Relaxed structures: CdS0.5Se0.5/Hg0.125Zn0.125Cd0.75S on InP(110)

Each layer is strained to the substrate's lattice, and an alloy is one quasirandom cell.

Bulk Hg0.125Zn0.125Cd0.75S, strained in its (110) plane (12 Cd, 2 Hg, 16 S and 2 Zn atoms), relaxed in r2SCAN+rVV10:
32
Lattice="8.3226 0 0 0 11.77 0 0 0 8.0907" pbc="T T T"
S 6.382 10.302 0.894
S 6.242 4.444 1.026
S 2.078 4.468 1.005
Cd 4.177 5.916 0.982
Cd 8.305 5.911 0.979
S 1.94 10.409 1.009
Hg 4.197 11.673 0.999
Zn 8.299 11.724 0.999
S 8.305 1.344 2.919
S 4.155 1.459 3.047
Cd 2.041 2.891 3.015
Cd 6.261 2.872 3.013
S -0.001 7.38 3.037
S 4.159 7.417 3.03
Cd 2.061 8.846 3.005
Cd 6.258 8.853 3.006
S 6.244 4.417 5.039
S 2.073 4.438 5.065
Cd 4.176 5.918 5.095
Cd 8.306 5.9 5.091
S 2.081 10.314 5.058
Cd 4.194 11.701 5.073
Cd 8.297 11.722 5.068
S 6.248 10.212 5.166
S 4.148 1.48 7.07
Cd 2.049 2.902 7.099
Hg 6.283 2.879 7.092
S 4.29 7.53 7.097
S 8.203 7.492 7.079
Cd 2.069 8.83 7.107
Zn 6.271 8.859 7.092
S 0.018 1.359 7.197

A superlattice of the two layers (56 Cd, 4 Hg, 48 S, 16 Se and 4 Zn atoms), relaxed in r2SCAN:
128
Lattice="8.3226 0 0 0 11.77 0 0 0 33.437" pbc="T T T"
Se 6.259 10.199 0.94
Cd 4.182 5.879 1.017
Cd 8.302 5.908 1.033
Cd 0.026 0.035 1.1
S 6.254 4.42 1.086
S 2.07 4.456 1.065
S 2.063 10.295 1.096
Cd 4.134 11.745 1.062
S 0.024 1.491 3.19
Se 4.139 1.492 3.213
Cd 6.3 2.981 3.165
Cd 2.023 3.067 3.202
Se 4.137 7.307 3.228
Cd 2.079 8.934 3.22
Cd 6.242 8.864 3.21
Se 0.024 7.305 3.263
Cd 0.002 0.205 5.388
S 2.054 4.338 5.409
Se 6.265 4.344 5.42
Cd 4.098 5.827 5.395
Se 2.054 10.338 5.438
Se 6.268 10.337 5.387
Cd 4.161 0.123 5.462
Cd 0.06 5.899 5.481
Cd 6.302 8.803 7.527
S 0.019 1.487 7.586
S 4.137 1.506 7.578
Cd 6.245 2.901 7.623
Cd 2.071 2.974 7.556
S 0.021 7.312 7.576
Se 4.14 7.31 7.567
Cd 2.019 8.865 7.619
Cd 4.102 0.032 9.636
Cd 0.001 5.848 9.64
Cd 0.052 0.114 9.732
S 2.055 4.364 9.685
S 6.265 4.373 9.683
Cd 4.158 5.776 9.705
S 2.052 10.329 9.682
Se 6.263 10.315 9.684
Se 4.138 1.51 11.816
Cd 6.303 2.989 11.798
Se 0.02 7.286 11.844
Cd 2.076 8.916 11.776
S 0.024 1.504 11.866
Cd 2.02 3.066 11.871
Se 4.133 7.283 11.861
Cd 6.238 8.847 11.868
Cd 4.158 0.112 14.043
Se 2.051 10.335 13.986
Se 6.268 10.335 14.032
Cd -0.001 0.198 14.051
S 2.048 4.343 14.072
Se 6.266 4.344 14.058
Cd 4.098 5.839 14.065
Cd 0.055 5.915 14.089
S 4.144 1.485 16.157
Cd 2.041 2.903 16.18
Cd 6.272 2.851 16.232
S 0.009 7.347 16.173
Se 4.152 7.4 16.191
Cd 1.996 8.914 16.195
Cd 6.325 8.891 16.228
S 0.009 1.368 16.322
S 2.07 4.377 18.243
S 6.252 4.387 18.243
Cd 0.002 5.846 18.218
S 1.935 10.432 18.227
Hg 4.172 11.724 18.216
Zn 0.007 0.02 18.256
Cd 4.159 5.812 18.29
S 6.397 10.422 18.274
S 0 1.357 20.197
S 0.003 7.362 20.244
Cd 2.066 8.836 20.209
S 4.165 1.456 20.308
Cd 2.055 2.88 20.296
Cd 6.27 2.87 20.274
S 4.166 7.401 20.268
Cd 6.265 8.843 20.284
S 2.079 4.448 22.323
S 6.249 4.42 22.293
Cd 4.182 5.923 22.35
Cd 8.309 5.908 22.326
S 2.086 10.282 22.286
Cd 4.191 11.686 22.326
Cd 8.306 11.695 22.317
S 6.249 10.199 22.439
S 4.146 1.463 24.327
Cd 2.056 2.9 24.348
Hg 6.282 2.863 24.338
S 8.203 7.478 24.332
S 0.024 1.351 24.434
S 4.291 7.522 24.356
Cd 2.068 8.822 24.355
Zn 6.272 8.85 24.359
S 6.384 10.298 26.24
Cd 4.176 5.898 26.325
Cd 8.304 5.896 26.327
Zn 8.3 11.72 26.325
S 2.077 4.449 26.355
S 6.241 4.423 26.37
S 1.936 10.396 26.355
Hg 4.194 11.655 26.353
S 8.303 1.318 28.251
Cd 6.26 8.847 28.348
S 4.156 1.425 28.418
Cd 6.258 2.846 28.358
Cd 2.043 2.859 28.358
S 0 7.373 28.382
S 4.156 7.421 28.355
Cd 2.057 8.85 28.37
S 2.078 4.433 30.383
S 6.24 4.41 30.369
Cd 4.172 5.9 30.395
Cd 8.308 5.882 30.431
Cd 8.296 11.696 30.403
S 6.243 10.182 30.52
S 2.08 10.284 30.456
Cd 4.189 11.689 30.466
S 0.028 1.467 32.428
Cd 2.08 2.959 32.449
S 4.277 7.432 32.435
S 8.215 7.439 32.444
Zn 6.248 8.744 32.385
S 4.136 1.479 32.465
Hg 6.247 2.916 32.451
Cd 2.085 8.777 32.494
